Relaxed structures: Pm-3n Nb3Pt(111) on R-3m Ca2AsI(0001)

2 cells of Nb3Pt(111) on 6 of Ca2AsI(0001), with [10-1] along [1-100]; the film is strained by +3.8% and +3.8% in the plane and −4.2% along its normal. The learned potential PET-MAD placed the film on the substrate, for up to three pairs of terminations. DFT then relaxed up to 6 Å on each side of the interface, with the rest of the substrate held and the rest of the film rigid, and the same atoms of each slab alone.

The interface (18 As, 36 Ca, 18 I, 48 Nb and 16 Pt atoms), relaxed in r2SCAN+rVV10:
136
Lattice="-6.5579 -3.7862 0 6.5579 -11.3587 0 0 0 46.08" pbc="T T F"
I 4.244 -10.173 6.705
I 2.058 -6.387 6.705
I -0.128 -2.601 6.705
Ca 4.221 -7.662 8.719
Ca 2.035 -3.876 8.719
Ca -0.151 -0.089 8.719
Ca 2.301 -11.297 8.911
Ca 0.115 -7.511 8.911
Ca -2.071 -3.725 8.911
As -0.002 -12.624 10.139
As -2.188 -8.838 10.139
As -4.374 -5.052 10.139
As 2.182 -8.841 10.398
As -0.004 -5.055 10.398
As -2.19 -1.269 10.398
Ca -0.058 -10.132 11.664
Ca 4.423 -10.07 11.746
Ca -2.244 -6.346 11.664
Ca 2.237 -6.284 11.746
Ca -4.43 -2.56 11.664
Ca 0.051 -2.498 11.746
I 2.186 -11.359 13.955
I 0 -7.572 13.955
I 4.372 -7.572 13.955
I -2.186 -3.786 13.955
I 2.186 -3.786 13.955
I 0 0 13.955
Ca 0 -12.621 16.214
Ca -2.186 -8.835 16.214
Ca 2.186 -8.835 16.214
Ca -4.372 -5.048 16.214
Ca 0 -5.048 16.214
Ca -2.186 -1.262 16.214
As 0 -10.097 17.657
As 4.372 -10.097 17.657
As -2.186 -6.31 17.657
As 2.186 -6.31 17.657
As -4.372 -2.524 17.657
As 0 -2.524 17.657
Ca 2.186 -11.359 19.1
Ca 0 -7.572 19.1
Ca 4.372 -7.572 19.1
Ca -2.186 -3.786 19.1
Ca 2.186 -3.786 19.1
Ca 0 0 19.1
I 0 -12.621 21.359
I -2.186 -8.835 21.359
I 2.186 -8.835 21.359
I -4.372 -5.048 21.359
I 0 -5.048 21.359
I -2.186 -1.262 21.359
Ca -0.01 -10.065 23.542
Ca -4.366 -2.551 23.511
Ca 4.441 -10.052 23.569
Ca -2.267 -6.356 23.564
Ca 2.177 -6.271 23.577
Ca 0.021 -2.554 23.592
As 2.228 -11.311 24.875
As -2.159 -11.296 24.985
As -0.077 -7.541 24.963
As -2.19 -3.861 24.951
As -6.509 -3.824 24.988
As 2.141 -3.8 25.1
Ca 0.246 -12.588 26.349
Ca -2.263 -1.453 26.332
Ca 2.068 -8.612 26.366
Ca -2.242 -8.812 26.517
Ca -0.048 -5.12 26.525
Ca -4.321 -5.025 26.518
I 4.378 -10.09 27.538
I 0.026 -10.11 28.448
I -0.039 -2.505 28.446
Nb -3.53 -7.542 29.489
Nb -0.454 -6.893 29.488
Nb -2.544 -4.529 29.505
Nb -0.334 -14.496 29.553
Nb 2.961 -11.387 29.573
Nb 3.991 -8.185 29.558
Pt 2.144 -6.292 29.844
Pt -4.335 -2.546 29.885
Nb -1.629 -9.089 30.624
Nb -4.855 -5.433 30.619
Nb -0.077 -4.437 30.621
Nb -0.02 -12.017 30.661
Nb 1.698 -9.192 30.659
Nb -1.612 -1.515 30.673
Pt 4.397 -10.098 31.615
Pt -2.175 -6.331 31.576
Nb 2.199 -11.98 32.142
Nb 0.538 -7.256 32.08
Nb 3.832 -7.259 32.102
Nb 2.199 -4.42 32.056
Nb -5.989 -3.484 32.115
Nb -2.712 -3.508 32.067
Pt 0.002 -10.094 32.852
Pt 0.028 -2.548 32.861
Nb 2.691 -9.139 33.544
Nb -2.168 -8.24 33.547
Nb -3.854 -5.374 33.537
Nb -0.513 -5.343 33.541
Nb -0.507 -12.913 33.552
Nb 4.399 -12.051 33.551
Pt 2.204 -6.318 34.292
Pt -4.354 -2.532 34.292
Nb -1.622 -11.065 34.975
Nb 1.669 -11.047 34.98
Nb 0.001 -8.201 34.976
Nb -1.622 -3.492 34.975
Nb 1.669 -3.475 34.98
Nb 0.001 -0.629 34.976
Pt 4.388 -10.102 35.72
Pt -2.17 -6.316 35.72
Nb 0.525 -12.967 36.432
Nb 3.846 -12.901 36.427
Nb -2.712 -9.115 36.427
Nb 2.232 -8.23 36.432
Nb 0.525 -5.395 36.432
Nb -4.326 -4.443 36.432
Pt 0.016 -10.106 37.023
Pt 0.016 -2.534 37.023
Nb 6.016 -11.169 37.85
Nb 2.659 -10.983 37.847
Nb 4.49 -8.163 37.842
Nb -0.542 -7.382 37.85
Nb -3.899 -7.197 37.847
Nb -2.068 -4.377 37.842
Pt 2.198 -6.309 38.474
Pt -4.36 -2.523 38.474
Nb 0.202 -12.042 39.081
Nb -1.764 -9.312 39.08
Nb 1.598 -8.955 39.078
Nb -4.96 -5.169 39.078
Nb 0.202 -4.47 39.081
Nb -1.764 -1.739 39.08
Pt 4.389 -10.095 39.603
Pt -2.169 -6.309 39.603

The strained slab of Pm-3n Nb3Pt(111) alone (48 Nb and 16 Pt atoms), relaxed in r2SCAN+rVV10:
64
Lattice="-6.5579 -3.7862 0 6.5579 -11.3587 0 0 0 24" pbc="T T F"
Nb -0.399 -14.442 6.943
Nb 3.998 -8.287 6.944
Nb -0.399 -6.87 6.943
Nb -2.56 -4.501 6.944
Nb 3.026 -11.331 6.95
Nb -3.532 -7.545 6.95
Pt 2.199 -6.308 7.433
Pt -4.359 -2.522 7.433
Nb -0.095 -11.993 8.098
Nb 1.704 -9.227 8.11
Nb -1.584 -9.065 8.096
Nb -4.854 -5.441 8.11
Nb -0.095 -4.421 8.098
Nb -1.584 -1.492 8.096
Pt 4.387 -10.1 8.97
Pt -2.171 -6.314 8.97
Nb 2.187 -11.954 9.531
Nb 0.537 -7.271 9.541
Nb 3.876 -7.271 9.535
Nb 2.188 -4.381 9.531
Nb -6.021 -3.485 9.541
Nb -2.682 -3.485 9.535
Pt 0.02 -10.091 10.284
Pt 0.02 -2.519 10.284
Nb -0.512 -12.898 10.97
Nb 4.393 -12.031 10.962
Nb 2.708 -9.147 10.965
Nb -2.165 -8.245 10.962
Nb -3.85 -5.36 10.965
Nb -0.512 -5.326 10.97
Pt 2.201 -6.31 11.719
Pt -4.357 -2.523 11.719
Nb -1.625 -11.056 12.402
Nb 1.666 -11.039 12.407
Nb -0.002 -8.193 12.403
Nb -1.625 -3.484 12.402
Nb 1.666 -3.466 12.407
Nb -0.002 -0.62 12.403
Pt 4.385 -10.094 13.147
Pt -2.173 -6.308 13.147
Nb 0.522 -12.959 13.858
Nb 3.843 -12.893 13.854
Nb -2.715 -9.107 13.854
Nb 2.228 -8.221 13.858
Nb 0.522 -5.386 13.858
Nb -4.329 -4.435 13.858
Pt 0.012 -10.098 14.45
Pt 0.012 -2.526 14.45
Nb 6.013 -11.16 15.277
Nb 2.655 -10.974 15.274
Nb 4.487 -8.154 15.268
Nb -0.545 -7.374 15.277
Nb -3.903 -7.188 15.274
Nb -2.071 -4.368 15.268
Pt 2.195 -13.873 15.901
Pt 2.195 -6.301 15.901
Nb 0.199 -12.034 16.508
Nb -1.768 -9.303 16.507
Nb 1.595 -8.947 16.505
Nb -4.963 -5.161 16.505
Nb 0.199 -4.462 16.508
Nb -1.768 -1.731 16.507
Pt 4.386 -10.087 17.03
Pt -2.172 -6.301 17.03

The interface (18 As, 36 Ca, 18 I, 48 Nb and 16 Pt atoms), relaxed in r2SCAN+rVV10:
136
Lattice="-6.5579 -3.7862 0 6.5579 -11.3587 0 0 0 46.08" pbc="T T F"
I 4.244 -10.173 6.596
I 2.058 -6.387 6.596
I -0.128 -2.601 6.596
Ca 4.221 -7.662 8.609
Ca 2.035 -3.876 8.609
Ca -0.151 -0.089 8.609
Ca 2.301 -11.297 8.801
Ca 0.115 -7.511 8.801
Ca -2.071 -3.725 8.801
As -0.002 -12.624 10.029
As -2.188 -8.838 10.029
As -4.374 -5.052 10.029
As 2.182 -8.841 10.288
As -0.004 -5.055 10.288
As -2.19 -1.269 10.288
Ca -0.058 -10.132 11.554
Ca 4.423 -10.07 11.636
Ca -2.244 -6.346 11.554
Ca 2.237 -6.284 11.636
Ca -4.43 -2.56 11.554
Ca 0.051 -2.498 11.636
I 2.186 -11.359 13.846
I 0 -7.572 13.846
I 4.372 -7.572 13.846
I -2.186 -3.786 13.846
I 2.186 -3.786 13.846
I 0 0 13.846
Ca 0 -12.621 16.104
Ca -2.186 -8.835 16.104
Ca 2.186 -8.835 16.104
Ca -4.372 -5.048 16.104
Ca 0 -5.048 16.104
Ca -2.186 -1.262 16.104
As 0 -10.097 17.547
As 4.372 -10.097 17.547
As -2.186 -6.31 17.547
As 2.186 -6.31 17.547
As -4.372 -2.524 17.547
As 0 -2.524 17.547
Ca 2.186 -11.359 18.991
Ca 0 -7.572 18.991
Ca 4.372 -7.572 18.991
Ca -2.186 -3.786 18.991
Ca 2.186 -3.786 18.991
Ca 0 0 18.991
I 0 -12.621 21.249
I -2.186 -8.835 21.249
I 2.186 -8.835 21.249
I -4.372 -5.048 21.249
I 0 -5.048 21.249
I -2.186 -1.262 21.249
Ca -0.022 -10.137 23.443
Ca 4.408 -10.114 23.521
Ca -2.215 -6.349 23.471
Ca 2.244 -6.3 23.497
Ca -4.404 -2.586 23.488
Ca 0.033 -2.539 23.548
As 0.019 -7.589 24.833
As 2.141 -11.394 24.866
As -2.187 -3.857 24.904
As -2.149 -11.377 24.95
As -4.349 -7.595 25
As -6.546 -3.805 25.012
Ca 2.142 -8.872 26.274
Ca -0.008 -5.149 26.331
Ca -2.302 -1.35 26.294
Ca -2.061 -8.811 26.399
Ca 0.043 -12.613 26.454
Ca -4.323 -5.055 26.473
I 4.238 -10.191 28.196
I 2.324 -6.432 28.339
I -0.184 -2.635 28.294
Pt 3.819 -12.933 29.43
Pt -2.027 -8.74 29.446
Nb 0.348 -7.744 30.014
Nb -2.661 -4.374 29.99
Nb 1.939 -11.013 30.121
Nb 4.078 -8.053 30.144
Nb -4.467 -6.835 30.058
Nb -5.718 -3.965 30.065
Pt 0.02 -12.754 30.787
Pt -0.041 -5.095 30.825
Nb 4.312 -10.822 31.338
Nb -0.533 -2.168 31.273
Nb -0.475 -9.88 31.36
Nb -2.238 -6.966 31.4
Nb 2.753 -6.061 31.386
Nb -3.864 -2.474 31.485
Pt 2.169 -8.852 31.996
Pt -4.347 -5.203 32.218
Nb -0.024 -14.662 32.759
Nb -1.651 -11.724 32.792
Nb 1.728 -11.713 32.806
Nb -0.017 -7.071 32.774
Nb 1.644 -4.184 32.801
Nb -1.656 -4.113 32.761
Pt -2.188 -8.898 33.495
Pt -2.173 -1.378 33.523
Nb 3.822 -9.889 34.179
Nb 0.543 -9.845 34.222
Nb 2.201 -7.018 34.195
Nb 0.514 -2.302 34.207
Nb -2.683 -6.068 34.256
Nb -4.396 -3.234 34.285
Pt -0.003 -12.708 34.961
Pt -0.003 -5.135 34.961
Nb 2.718 -11.73 35.647
Nb -2.202 -10.839 35.649
Nb -0.522 -7.978 35.645
Nb -3.84 -7.944 35.647
Nb -2.202 -3.266 35.649
Nb -0.523 -0.405 35.645
Pt 2.181 -8.92 36.409
Pt -4.377 -5.134 36.409
Nb 1.637 -13.69 37.113
Nb 0.036 -10.792 37.113
Nb 4.877 -9.854 37.108
Nb -1.681 -6.067 37.108
Nb 1.637 -6.117 37.113
Nb 0.036 -3.22 37.113
Pt -2.186 -8.921 37.632
Pt -2.186 -1.349 37.632
Nb 0.493 -8.073 38.549
Nb 3.759 -7.876 38.545
Nb -6.065 -4.286 38.549
Nb -2.799 -4.09 38.545
Nb 2.3 -10.81 38.558
Nb -4.258 -7.024 38.558
Pt -0.01 -12.701 39.179
Pt -0.01 -5.128 39.179
Nb 2.592 -13.367 39.685
Nb 4.681 -10.832 39.689
Nb -0.723 -10.117 39.689
Nb -1.876 -7.046 39.689
Nb 2.592 -5.795 39.685
Nb -0.723 -2.545 39.689

The strained slab of Pm-3n Nb3Pt(111) alone (48 Nb and 16 Pt atoms), relaxed in r2SCAN+rVV10:
64
Lattice="-6.5579 -3.7862 0 6.5579 -11.3587 0 0 0 24" pbc="T T F"
Pt -2.177 -8.988 6.942
Pt -2.175 -1.417 6.942
Nb 3.938 -8.263 7.441
Nb 0.717 -7.858 7.445
Nb -2.614 -4.471 7.444
Nb -5.847 -4.067 7.447
Nb 1.95 -10.856 7.457
Nb -4.61 -7.074 7.461
Pt 0.005 -12.782 8.033
Pt 0.005 -5.215 8.033
Nb 4.285 -10.816 8.691
Nb -0.432 -9.878 8.685
Nb -2.273 -7.03 8.691
Nb 2.727 -6.266 8.687
Nb -3.832 -2.478 8.687
Nb -0.431 -2.306 8.687
Pt 2.205 -8.99 9.515
Pt -4.351 -5.202 9.511
Nb -0.002 -14.698 10.111
Nb -1.636 -11.8 10.113
Nb 1.673 -11.831 10.113
Nb -0.002 -7.125 10.111
Nb 1.675 -4.259 10.111
Nb -1.635 -4.227 10.114
Pt -2.182 -9.001 10.838
Pt -2.183 -1.427 10.838
Nb 0.55 -9.938 11.57
Nb 3.865 -9.948 11.572
Nb 2.204 -7.089 11.577
Nb -2.694 -6.162 11.571
Nb -4.354 -3.303 11.576
Nb 0.551 -2.365 11.569
Pt 0.013 -12.781 12.302
Pt 0.013 -5.209 12.302
Nb 2.734 -11.804 12.988
Nb -2.186 -10.912 12.99
Nb -0.506 -8.051 12.986
Nb -3.824 -8.018 12.988
Nb -2.186 -3.339 12.99
Nb -0.506 -0.478 12.986
Pt 2.198 -8.994 13.75
Pt -4.36 -5.207 13.75
Nb 4.894 -9.927 14.449
Nb -1.664 -6.141 14.449
Nb 1.653 -13.763 14.454
Nb 0.053 -10.866 14.454
Nb 1.653 -6.19 14.454
Nb 0.053 -3.293 14.454
Pt -2.169 -8.994 14.973
Pt -2.169 -1.422 14.973
Nb 2.317 -10.883 15.899
Nb 0.509 -8.146 15.891
Nb 3.775 -7.949 15.886
Nb -4.241 -7.097 15.899
Nb -6.049 -4.36 15.891
Nb -2.783 -4.163 15.886
Pt 0.006 -12.774 16.52
Pt 0.006 -5.202 16.52
Nb 2.609 -13.441 17.026
Nb 4.698 -10.906 17.03
Nb -0.706 -10.191 17.03
Nb -1.86 -7.119 17.03
Nb 2.609 -5.868 17.026
Nb -0.706 -2.618 17.03
